Relaxed surfaces of BPtPd (P212121)

Miller indices refer to the conventional cell with roughly a = 4.7 Å, b = 5.2 Å, c = 6.3 Å. A slab's termination, or an adsorbate's site, needn't be the most stable one. Unless it was free, the lattice is the bulk crystal's, which may come from another functional.

A (110) slab (12 B, 12 Pd and 12 Pt atoms), relaxed in RPBE:
36
Lattice="6.4307 0 0 0 7.1173 0 0 0 24.2616" pbc="T T F"
Pd 4.06 7.114 7.226
Pt 0.76 7.102 7.388
Pt 5.638 2.297 8.24
Pd 2.412 2.153 8.35
B 4.025 3.588 8.517
B 0.801 3.598 8.641
B 2.429 7.029 8.57
B 5.609 0.147 8.669
Pt 2.428 4.894 8.815
Pd 5.612 5.022 8.851
Pt 3.987 0.146 10.021
Pd 0.826 0.179 10.149
Pd 4.035 3.039 10.661
Pt 0.792 3.035 10.75
Pd 2.397 5.266 11.799
Pt 5.637 5.377 11.758
B 2.415 3.064 12.112
B 5.631 3.261 12.15
B 4.013 6.717 12.06
B 0.798 6.725 12.202
Pt 2.422 0.948 12.503
Pd 5.612 1.06 12.462
Pt 4.007 3.291 13.511
Pd 0.82 3.286 13.601
Pd 4.041 6.146 14.112
Pt 0.772 6.179 14.24
Pd 2.397 1.303 15.41
Pt 5.644 1.431 15.447
B 4.016 2.728 15.621
B 2.393 6.178 15.593
B 0.81 2.737 15.745
B 5.644 6.413 15.692
Pd 5.627 4.173 15.911
Pt 2.423 4.028 16.021
Pt 3.975 6.341 16.874
Pd 0.845 6.328 17.035

A (110) slab with H added as an adsorbate (12 B, 1 H, 12 Pd and 12 Pt atoms), relaxed in RPBE with the first 24 atoms held:
37
Lattice="6.4307 0 0 0 7.1173 0 0 0 24.2616" pbc="T T F"
Pd 4.06 7.114 5.976
Pt 0.76 7.102 6.138
Pt 5.638 2.297 6.99
Pd 2.412 2.153 7.1
B 4.025 3.588 7.267
B 2.429 7.029 7.32
B 5.609 0.147 7.419
B 0.801 3.598 7.391
Pt 2.428 4.894 7.565
Pd 5.612 5.022 7.601
Pt 3.987 0.146 8.771
Pd 0.826 0.179 8.899
Pd 4.035 3.039 9.411
Pt 0.792 3.035 9.5
Pd 2.397 5.266 10.549
Pt 5.637 5.377 10.508
B 4.013 6.717 10.81
B 2.415 3.064 10.862
B 5.631 3.261 10.9
B 0.798 6.725 10.952
Pd 5.612 1.06 11.212
Pt 2.422 0.948 11.253
Pt 4.007 3.291 12.261
Pd 0.82 3.286 12.351
Pd 4.088 6.156 12.894
Pt 0.74 6.172 13.005
Pd 2.395 1.262 14.115
Pt 5.648 1.359 14.206
B 2.415 6.119 14.247
B 4.031 2.666 14.351
B 0.798 2.684 14.479
B 5.66 6.351 14.544
Pd 5.626 4.134 14.636
Pt 2.426 3.95 14.719
Pt 3.85 6.265 15.667
Pd 0.995 6.238 15.799
H 2.64 6.337 16.911
